Relaxed structures from a DFT study of gaseous GaHCl2; name: dichlorohydridogallium

They can include metastable forms and fragments. An ion may have rearranged or come apart. Learned potentials proposed many of the starting structures.

The neutral form of GaHCl2 (2 Cl, 1 Ga and 1 H atoms, singlet), relaxed in ωB97X-D3(BJ):
4
pbc="F F F"
Ga 0.049 -0.114 -0.14
H 0.467 -1.052 -1.288
Cl -0.012 1.998 -0.353
Cl -0.504 -0.832 1.781

The cation of GaHCl2 (2 Cl, 1 Ga and 1 H atoms, charge +1, doublet), relaxed in ωB97X-D3(BJ):
4
pbc="F F F"
Ga -0.362 0.067 -0.303
H -1.512 0.282 -1.267
Cl 0.74 1.052 1.293
Cl 1.134 -1.401 0.277

The anion of GaHCl2 (2 Cl, 1 Ga and 1 H atoms, charge -1, doublet), relaxed in ωB97X-D3(BJ):
4
pbc="F F F"
Ga -0.479 -0.159 -0.327
H 0.593 -0.995 -1.192
Cl 0.199 2.018 -0.316
Cl -0.313 -0.864 1.835
